Relaxed crystal structures

Ag2MgSnS4 (I-4), relaxed in r2SCAN:
{"group": "I-4", "cell": {"a": 5.84, "c": 11.214}, "sites": [["Ag", "2a", 0, 0, 0], ["Ag", "2c", 0, 0.5, 0.25], ["Mg", "2d", 0, 0.5, 0.75], ["Sn", "2b", 0, 0, 0.5], ["S", "8g", 0.2694, 0.254, 0.1246]]}

Ag2ZnSnS4 (Pc), relaxed in r2SCAN:
{"group": "Pn", "cell": {"a": 8.153, "b": 6.838, "c": 6.611, "beta": 89.93}, "sites": [["Ag", "2a", 0.25, 0.3354, 0], ["Ag", "2a", 0, 0.8372, -0.0006], ["Zn", "2a", 0.7488, 0.3218, -0.0062], ["Sn", "2a", 0.5011, 0.8236, -0.0058], ["S", "2a", 0.2433, 0.3515, 0.3845], ["S", "2a", 0.758, 0.3188, 0.3486], ["S", "2a", 0.0128, 0.8391, 0.3841], ["S", "2a", 0.487, 0.8128, 0.3598]]}

Ag2CdSnS4 (Pc), relaxed in r2SCAN:
{"group": "Pn", "cell": {"a": 8.241, "b": 7.083, "c": 6.757, "beta": 90.09}, "sites": [["Ag", "2a", 0.25, 0.3299, 0], ["Ag", "2a", -0.003, 0.843, -0.0091], ["Cd", "2a", 0.7434, 0.3242, -0.007], ["Sn", "2a", 0.4964, 0.8258, -0.0087], ["S", "2a", 0.2387, 0.3327, 0.3758], ["S", "2a", 0.7542, 0.329, 0.3714], ["S", "2a", -0.0048, 0.8536, 0.3698], ["S", "2a", 0.4979, 0.822, 0.3486]]}

Ag2ZnSnS4 (Pmn21), relaxed in r2SCAN:
{"group": "Pmn2_1", "cell": {"a": 7.715, "b": 7.171, "c": 6.643}, "sites": [["Ag", "4b", 0.2521, 0.3335, 0], ["Zn", "2a", 0, 0.8464, -0.0177], ["Sn", "2a", 0, 0.1559, 0.4862], ["S", "4b", 0.2558, 0.328, 0.3802], ["S", "2a", 0, 0.8511, 0.3358], ["S", "2a", 0, 0.1452, 0.8498]]}

Ag2MgSnS4 (I-42m), relaxed in r2SCAN:
{"group": "I-42m", "cell": {"a": 5.654, "c": 11.952}, "sites": [["Ag", "4d", 0, 0.5, 0.25], ["Mg", "2a", 0, 0, 0], ["Sn", "2b", 0, 0, 0.5], ["S", "8i", 0.2463, 0.2463, 0.3824]]}

Ag2ZnSnS4 (C2221), relaxed in r2SCAN:
{"group": "C222_1", "cell": {"a": 9.582, "b": 9.706, "c": 8.28}, "sites": [["Ag", "4a", 0.1846, 0, 0], ["Ag", "4b", 0, 0.6854, 0.25], ["Zn", "4a", 0.8171, 0, 0], ["Sn", "4b", 0, 0.3205, 0.25], ["S", "8c", 0.9825, 0.1827, 0.0096], ["S", "8c", 0.1902, 0.4866, 0.2355]]}
